Relaxed structures: P-4m2 CdZnTe2(100) [zincblende (110)] on Ibam Ba2ZnAs2(010)

3 cells of CdZnTe2(100) on 2 of Ba2ZnAs2(010), with [001] along [001]; the film is strained by +3.5% and +2.5% in the plane and −2.0% along its normal. The learned potential PET-MAD placed the film on the substrate, for up to three pairs of terminations. DFT then relaxed up to 6 Å on each side of the interface, with the rest of the substrate held and the rest of the film rigid, and the same atoms of each slab alone.

The interface (32 As, 32 Ba, 15 Cd, 30 Te and 31 Zn atoms), relaxed in r2SCAN+rVV10:
140
Lattice="6.543 0 0 0 13.7614 0 0 0 60.48" pbc="T T F"
Ba 3.272 1.462 7.139
Ba 6.541 5.43 7.137
Ba 3.272 8.343 7.139
Ba 6.541 12.31 7.137
As 0 2.061 7.588
As 3.267 4.833 7.588
As 0 8.942 7.588
As 3.267 11.714 7.588
Zn 1.639 3.448 9.034
Zn 4.907 3.45 9.035
Zn 1.639 10.329 9.034
Zn 4.907 10.33 9.035
As 3.272 2.05 10.419
As 0 4.838 10.421
As 3.272 8.931 10.419
As 0 11.719 10.421
Ba 0 1.338 10.876
Ba 3.27 5.554 10.878
Ba 0 8.219 10.876
Ba 3.27 12.435 10.878
Ba 3.272 2.097 13.823
Ba 0 4.784 13.823
Ba 3.272 8.978 13.823
Ba 0 11.664 13.823
As 0 1.385 14.246
As 3.272 5.495 14.246
As 0 8.266 14.246
As 3.272 12.376 14.246
Zn 1.636 0 15.691
Zn 4.907 0 15.691
Zn 1.636 6.881 15.691
Zn 4.907 6.881 15.691
As 3.272 1.385 17.137
As 0 5.495 17.137
As 3.272 8.266 17.137
As 0 12.376 17.137
Ba 0 2.097 17.56
Ba 3.272 4.784 17.56
Ba 0 8.978 17.56
Ba 3.272 11.664 17.56
Ba 3.272 1.343 20.541
Ba 0 5.537 20.541
Ba 3.272 8.224 20.541
Ba 0 12.418 20.541
As 0 2.055 20.964
As 3.272 4.826 20.964
As 0 8.936 20.964
As 3.272 11.706 20.964
Zn 1.636 3.44 22.41
Zn 4.907 3.44 22.41
Zn 1.636 10.321 22.41
Zn 4.907 10.321 22.41
As 3.272 2.055 23.855
As 0 4.826 23.855
As 3.272 8.936 23.855
As 0 11.706 23.855
Ba 0 1.343 24.278
Ba 3.272 5.537 24.278
Ba 0 8.224 24.278
Ba 3.272 12.418 24.278
Ba 6.504 4.752 27.242
Ba 6.529 11.579 27.196
Ba 3.233 2.101 27.281
Ba 3.265 8.903 27.271
As 3.22 12.398 27.544
As 6.527 1.433 27.672
As 3.244 5.525 27.773
As 0.005 8.285 27.762
Zn 4.918 13.7 28.988
Zn 1.553 13.692 29.053
Zn 1.52 6.805 29.161
Zn 4.968 6.834 29.193
As 6.466 12.327 30.395
As 6.486 5.384 30.516
As 3.281 1.26 30.59
As 3.355 8.293 30.639
Ba 3.306 11.583 30.694
Ba 6.459 1.951 31.01
Ba 3.17 4.88 31.166
Ba 0.068 8.933 31.241
Cd 3.216 0.297 33.181
Cd 3.335 8.943 33.363
Te 1.857 11.457 33.734
Te 1.45 6.912 33.847
Te 1.596 2.517 33.926
Cd 2.838 4.788 34.835
Te 5.075 0.035 35.545
Te 5.122 9.279 35.651
Zn 0.12 11.561 35.707
Zn 6.528 2.213 35.966
Te 5.268 4.672 36
Zn 0.032 7.096 36.02
Cd 3.355 9.325 37.899
Cd 3.394 13.755 37.865
Te 1.564 11.548 37.975
Te 1.622 2.284 38.061
Cd 3.256 4.619 38.074
Te 1.661 6.992 38.092
Te 5.122 0.059 40.162
Zn 0.033 2.354 40.164
Te 5.122 4.647 40.162
Zn 0.033 6.941 40.164
Te 5.122 9.234 40.162
Zn 0.033 11.528 40.164
Cd 3.291 0.058 42.335
Te 1.581 2.353 42.333
Cd 3.291 4.645 42.335
Te 1.581 6.94 42.333
Cd 3.291 9.232 42.335
Te 1.581 11.527 42.333
Te 5.122 0.059 44.504
Zn 0.033 2.354 44.506
Te 5.122 4.647 44.504
Zn 0.033 6.941 44.506
Te 5.122 9.234 44.504
Zn 0.033 11.528 44.506
Cd 3.291 0.058 46.677
Te 1.581 2.353 46.675
Cd 3.291 4.645 46.677
Te 1.581 6.94 46.675
Cd 3.291 9.232 46.677
Te 1.581 11.527 46.675
Te 5.122 0.059 48.846
Zn 0.033 2.354 48.848
Te 5.122 4.647 48.846
Zn 0.033 6.941 48.848
Te 5.122 9.234 48.846
Zn 0.033 11.528 48.848
Te 1.635 2.364 50.975
Te 1.635 6.951 50.975
Te 1.635 11.539 50.975
Cd 3.346 0.071 51.099
Cd 3.346 4.658 51.099
Cd 3.346 9.245 51.099
Zn 6.136 2.367 52.617
Zn 6.136 6.954 52.617
Zn 6.136 11.541 52.617
Te 5.035 0.074 53.361
Te 5.035 4.661 53.361
Te 5.035 9.248 53.361

The strained slab of P-4m2 CdZnTe2(100) [zincblende (110)] alone (15 Cd, 30 Te and 15 Zn atoms), relaxed in r2SCAN+rVV10:
60
Lattice="6.543 0 0 0 13.7614 0 0 0 33.6" pbc="T T F"
Te 1.416 2.357 6.902
Te 1.417 6.942 6.904
Te 1.417 11.531 6.904
Cd 2.81 0.064 7.6
Cd 2.81 4.651 7.601
Cd 2.811 9.237 7.601
Zn 0.025 2.355 9.119
Zn 0.025 6.941 9.12
Zn 0.024 11.528 9.12
Te 5.11 0.062 9.167
Te 5.11 4.65 9.167
Te 5.11 9.235 9.166
Te 1.567 2.347 11.325
Te 1.568 6.935 11.325
Te 1.567 11.523 11.324
Cd 3.28 0.054 11.363
Cd 3.28 4.641 11.363
Cd 3.28 9.229 11.363
Te 5.125 0.046 13.499
Zn 0.036 2.34 13.501
Te 5.125 4.633 13.499
Zn 0.036 6.927 13.501
Te 5.125 9.22 13.499
Zn 0.036 11.514 13.501
Cd 3.294 0.044 15.672
Te 1.584 2.339 15.671
Cd 3.294 4.632 15.672
Te 1.584 6.926 15.671
Cd 3.294 9.219 15.672
Te 1.584 11.513 15.671
Te 5.125 0.046 17.842
Zn 0.036 2.34 17.843
Te 5.125 4.633 17.842
Zn 0.036 6.927 17.843
Te 5.125 9.22 17.842
Zn 0.036 11.514 17.843
Cd 3.294 0.044 20.015
Te 1.584 2.339 20.013
Cd 3.294 4.632 20.015
Te 1.584 6.926 20.013
Cd 3.294 9.219 20.015
Te 1.584 11.513 20.013
Te 5.125 0.046 22.184
Zn 0.036 2.34 22.186
Te 5.125 4.633 22.184
Zn 0.036 6.927 22.186
Te 5.125 9.22 22.184
Zn 0.036 11.514 22.186
Te 1.638 2.351 24.312
Te 1.638 6.938 24.312
Te 1.638 11.525 24.312
Cd 3.349 0.057 24.437
Cd 3.349 4.644 24.437
Cd 3.349 9.231 24.437
Zn 6.139 2.353 25.954
Zn 6.139 6.94 25.954
Zn 6.139 11.527 25.954
Te 5.038 0.06 26.698
Te 5.038 4.647 26.698
Te 5.038 9.234 26.698

The interface (32 As, 32 Ba, 15 Cd, 30 Te and 31 Zn atoms), relaxed in r2SCAN+rVV10:
140
Lattice="6.543 0 0 0 13.7614 0 0 0 60.48" pbc="T T F"
Ba 3.272 1.462 7.066
Ba 6.541 5.43 7.064
Ba 3.272 8.343 7.066
Ba 6.541 12.31 7.064
As 0 2.061 7.515
As 3.267 4.833 7.515
As 0 8.942 7.515
As 3.267 11.714 7.515
Zn 1.639 3.448 8.961
Zn 4.907 3.45 8.962
Zn 1.639 10.329 8.961
Zn 4.907 10.33 8.962
As 3.272 2.05 10.346
As 0 4.838 10.348
As 3.272 8.931 10.346
As 0 11.719 10.348
Ba 0 1.338 10.804
Ba 3.27 5.554 10.805
Ba 0 8.219 10.804
Ba 3.27 12.435 10.805
Ba 3.272 2.097 13.75
Ba 0 4.784 13.75
Ba 3.272 8.978 13.75
Ba 0 11.664 13.75
As 0 1.385 14.173
As 3.272 5.495 14.173
As 0 8.266 14.173
As 3.272 12.376 14.173
Zn 1.636 0 15.618
Zn 4.907 0 15.618
Zn 1.636 6.881 15.618
Zn 4.907 6.881 15.618
As 3.272 1.385 17.064
As 0 5.495 17.064
As 3.272 8.266 17.064
As 0 12.376 17.064
Ba 0 2.097 17.487
Ba 3.272 4.784 17.487
Ba 0 8.978 17.487
Ba 3.272 11.664 17.487
Ba 3.272 1.343 20.468
Ba 0 5.537 20.468
Ba 3.272 8.224 20.468
Ba 0 12.418 20.468
As 0 2.055 20.891
As 3.272 4.826 20.891
As 0 8.936 20.891
As 3.272 11.706 20.891
Zn 1.636 3.44 22.337
Zn 4.907 3.44 22.337
Zn 1.636 10.321 22.337
Zn 4.907 10.321 22.337
As 3.272 2.055 23.782
As 0 4.826 23.782
As 3.272 8.936 23.782
As 0 11.706 23.782
Ba 0 1.343 24.205
Ba 3.272 5.537 24.205
Ba 0 8.224 24.205
Ba 3.272 12.418 24.205
Ba 0.018 11.667 27.142
Ba 3.288 2.087 27.188
Ba 0.007 4.768 27.212
Ba 3.285 9.022 27.165
As 0.011 1.407 27.624
As 6.539 8.169 27.553
As 3.305 12.341 27.573
As 3.296 5.412 27.71
Zn 1.699 6.908 29.033
Zn 1.682 13.74 28.998
Zn 4.906 13.737 29.006
Zn 4.864 6.927 29.071
As 3.264 1.367 30.432
As 3.248 8.295 30.406
As 0.064 12.314 30.369
As 0.056 5.554 30.673
Ba 0.079 9.053 30.738
Ba 6.524 1.829 31.043
Ba 3.271 4.791 31.017
Ba 3.315 11.779 31.039
Zn 6.43 6.148 33.082
Te 5.112 3.775 33.831
Te 5.126 8.637 33.753
Te 5.108 13.099 33.839
Zn 6.271 10.838 34.512
Zn 6.14 1.558 34.693
Te 1.517 6.208 35.693
Cd 3.351 8.327 35.937
Cd 3.303 4.066 36
Te 1.708 1.65 36.132
Te 1.769 10.759 36.089
Cd 3.352 13.104 36.056
Te 5.172 3.934 38.145
Zn 0.169 6.202 38.053
Te 5.176 8.456 38.129
Zn 0.051 1.631 38.229
Zn 0.089 10.739 38.185
Te 5.212 13.064 38.195
Te 1.654 1.603 40.325
Cd 3.364 3.896 40.327
Te 1.654 6.19 40.325
Cd 3.364 8.483 40.327
Te 1.654 10.777 40.325
Cd 3.364 13.07 40.327
Zn 0.107 1.604 42.498
Te 5.196 3.897 42.496
Zn 0.107 6.191 42.498
Te 5.196 8.484 42.496
Zn 0.107 10.779 42.498
Te 5.196 13.071 42.496
Te 1.654 1.603 44.667
Cd 3.364 3.896 44.669
Te 1.654 6.19 44.667
Cd 3.364 8.483 44.669
Te 1.654 10.777 44.667
Cd 3.364 13.07 44.669
Zn 0.107 1.604 46.84
Te 5.196 3.897 46.838
Zn 0.107 6.191 46.84
Te 5.196 8.484 46.838
Zn 0.107 10.779 46.84
Te 5.196 13.071 46.838
Te 1.654 1.603 49.01
Cd 3.364 3.896 49.011
Te 1.654 6.19 49.01
Cd 3.364 8.483 49.011
Te 1.654 10.777 49.01
Cd 3.364 13.07 49.011
Zn 0.119 1.611 51.219
Te 5.199 3.906 51.193
Zn 0.119 6.198 51.219
Te 5.199 8.493 51.193
Zn 0.119 10.786 51.219
Te 5.199 13.08 51.193
Cd 2.897 3.906 52.758
Cd 2.897 8.493 52.758
Cd 2.897 13.08 52.758
Te 1.494 1.611 53.446
Te 1.494 6.198 53.446
Te 1.494 10.785 53.446

The strained slab of P-4m2 CdZnTe2(100) [zincblende (110)] alone (15 Cd, 30 Te and 15 Zn atoms), relaxed in r2SCAN+rVV10:
60
Lattice="6.543 0 0 0 13.7614 0 0 0 33.6" pbc="T T F"
Te 5.071 3.892 6.898
Te 5.071 8.479 6.898
Te 5.073 13.066 6.9
Zn 6.162 1.599 7.652
Zn 6.163 6.185 7.651
Zn 6.162 10.772 7.651
Cd 3.353 3.888 9.14
Cd 3.353 8.474 9.14
Cd 3.353 13.062 9.14
Te 1.65 1.593 9.302
Te 1.649 6.181 9.302
Te 1.65 10.768 9.301
Zn 0.057 1.582 11.449
Te 5.145 3.877 11.389
Zn 0.057 6.17 11.45
Te 5.145 8.465 11.389
Zn 0.058 10.757 11.449
Te 5.144 13.052 11.387
Te 1.634 1.576 13.581
Cd 3.344 3.868 13.583
Te 1.634 6.163 13.581
Cd 3.344 8.455 13.583
Te 1.634 10.75 13.581
Cd 3.344 13.042 13.583
Zn 0.086 1.577 15.754
Te 5.175 3.869 15.752
Zn 0.086 6.164 15.754
Te 5.175 8.457 15.752
Zn 0.086 10.751 15.754
Te 5.175 13.044 15.752
Te 1.634 1.576 17.923
Cd 3.344 3.868 17.925
Te 1.634 6.163 17.923
Cd 3.344 8.455 17.925
Te 1.634 10.75 17.923
Cd 3.344 13.042 17.925
Zn 0.086 1.577 20.096
Te 5.175 3.869 20.094
Zn 0.086 6.164 20.096
Te 5.175 8.457 20.094
Zn 0.086 10.751 20.096
Te 5.175 13.044 20.094
Te 1.634 1.576 22.265
Cd 3.344 3.868 22.267
Te 1.634 6.163 22.265
Cd 3.344 8.455 22.267
Te 1.634 10.75 22.265
Cd 3.344 13.042 22.267
Te 5.179 3.878 24.449
Te 5.179 8.465 24.449
Te 5.179 13.052 24.449
Zn 0.098 1.584 24.474
Zn 0.098 6.171 24.474
Zn 0.098 10.758 24.474
Cd 2.876 3.878 26.013
Cd 2.876 8.465 26.013
Cd 2.876 13.053 26.013
Te 1.474 1.583 26.702
Te 1.474 6.17 26.702
Te 1.474 10.758 26.702
